Relaxed surfaces of ONa4Pd2 (I4/mmm)

Miller indices refer to the conventional cell with roughly a = 3.9 Å, c = 14.4 Å. A slab's termination, or an adsorbate's site, needn't be the most stable one. Unless it was free, the lattice is the bulk crystal's, which may come from another functional.

A (112) slab (16 Na, 4 O and 8 Pd atoms), relaxed in r2SCAN with the first 10 atoms held:
28
Lattice="5.5585 0 0 0 7.8391 0 0 0 24.7312" pbc="T T F"
Na 1.39 6.698 10.528
Na 4.169 6.698 10.528
O 2.779 4.883 11.326
Na 1.39 3.068 12.124
Na 4.169 3.068 12.124
Pd 0 0.424 12.607
Pd 2.779 0.518 12.643
Na 1.39 5.713 13.127
Na 4.169 5.713 13.127
O 0 3.898 13.925
Pd 2.779 2.045 7.628
Pd 0 2.118 7.632
Na 1.29 7.425 7.805
Na 4.269 7.425 7.805
O 0 5.926 8.922
Na 1.383 4.124 9.269
Na 4.176 4.124 9.269
Pd 2.779 1.335 10.101
Pd 0 1.439 10.13
Na 1.376 2.139 14.651
Na 4.182 2.139 14.651
Pd 2.779 7.314 15.144
Pd 0 7.451 15.232
Na 1.401 4.692 15.922
Na 4.157 4.692 15.922
O 2.779 2.884 16.312
Na 1.488 1.222 17.248
Na 4.071 1.222 17.248

A (103) slab (32 Na, 8 O and 16 Pd atoms), relaxed in r2SCAN with the first 22 atoms held:
56
Lattice="7.8609 0 0 -1.9652 9.4067 0 0 0 27.0708" pbc="T T F"
O 0 8.96 11.359
O 3.93 8.96 11.359
Na 0 6.626 12.004
Na 3.93 6.626 12.004
Pd 0 3.602 12.093
Pd 3.93 3.602 12.093
Na 0 0.655 12.246
Na 3.93 0.655 12.246
Na 1.965 5.394 13.535
Na 5.896 5.394 13.535
Pd 1.965 2.448 13.688
Pd 5.896 2.448 13.688
Na 0 8.83 13.777
Na 3.93 8.83 13.777
O 0 6.496 14.422
O 3.93 6.496 14.422
Na 0 4.163 15.067
Na 3.93 4.163 15.067
Pd 0 1.138 15.156
Pd 3.93 1.138 15.156
Na 1.965 7.599 15.308
Na 5.896 7.599 15.308
Na -0.139 1.071 6.812
Na 3.957 1.415 7.475
Na 2.132 3.86 7.534
Na 5.755 3.929 7.566
O 1.767 1.588 7.92
Na -0.055 8.672 7.953
O 6.052 1.738 8.111
Pd 2.605 6.501 8.243
Pd 5.346 6.529 8.253
Pd 0.049 5.965 8.553
Na 4.005 9.011 8.901
Na 0.038 2.782 8.997
Pd 3.96 4.813 9.72
Na 2.179 1.74 10.295
Na 5.667 2.072 10.431
Pd 6.387 4.957 10.446
Na 1.835 7.967 10.425
Na 6.035 8.008 10.448
Pd 1.535 4.891 10.462
Pd 5.891 0.159 16.622
Na 1.963 2.925 16.622
Na 5.899 3.012 16.613
Pd 1.976 0.009 16.819
Na 3.928 6.294 16.883
Na 0.006 6.354 16.935
O 3.937 4.046 17.517
O -0.006 4.06 17.521
Pd 2.141 8.266 18.024
Pd 5.73 8.285 18.012
Na -0.026 1.779 18.279
Na 3.96 1.768 18.274
Na 1.973 4.863 18.64
Na 5.887 4.9 18.653
Na 0.003 8.39 19.781

A (101) slab (16 Na, 4 O and 8 Pd atoms), relaxed in r2SCAN:
28
Lattice="3.9304 0 0 -1.9652 7.5888 0 0 0 29.2729" pbc="T T F"
Na 0 1.751 7.421
Na 0 6.116 8.065
Pd 1.965 3.722 8.306
O 1.965 7.511 8.929
Na 1.965 1.096 9.331
Pd 0 3.461 10.033
Na 1.965 5.712 10.334
Na 0 0.787 11.222
Pd 1.965 2.934 11.807
Na 0 5.231 12.318
O 1.965 6.565 12.743
Na 1.965 0.327 13.132
Pd 0 2.569 13.705
Na 1.965 4.707 14.238
Na 1.965 7.417 15.035
Pd 1.965 1.966 15.568
Na 0 4.208 16.141
O 1.965 5.559 16.529
Na 0 6.893 16.955
Pd 0 1.601 17.466
Na 1.965 3.748 18.051
Na 1.965 6.412 18.939
Pd 1.965 1.074 19.24
Na 0 3.439 19.942
O 1.965 4.613 20.344
Pd 0 0.813 20.966
Na 0 6.008 21.208
Na 1.965 2.784 21.852

A (110) slab (16 Na, 4 O and 8 Pd atoms), relaxed in r2SCAN with the first 10 atoms held:
28
Lattice="5.5585 0 0 -2.7792 7.3299 0 0 0 25.937" pbc="T T F"
O 2.779 0 11.579
Pd 0 3.615 11.579
Pd 2.779 3.715 11.579
Na 1.39 1.415 12.968
Na 4.169 1.415 12.968
Na -1.39 5.915 12.968
Na 1.39 5.915 12.968
O 0 0 14.358
Pd 2.779 3.615 14.358
Pd 0 3.715 14.358
Na 0.037 1.737 7.576
Na 2.816 5.593 7.576
O 5.436 0 8.987
Pd 1.568 3.608 9.197
Pd -1.211 3.722 9.197
Na 3.909 1.301 10.051
Na 1.129 6.029 10.051
Na 1.217 1.271 10.258
Na -1.563 6.058 10.258
Na 3.996 1.271 15.679
Na 1.217 6.058 15.679
Na 1.129 1.301 15.886
Na -1.65 6.029 15.886
Pd -1.211 3.608 16.74
Pd 1.568 3.722 16.74
O 2.657 0 16.95
Na 2.816 1.737 18.361
Na 0.037 5.593 18.361
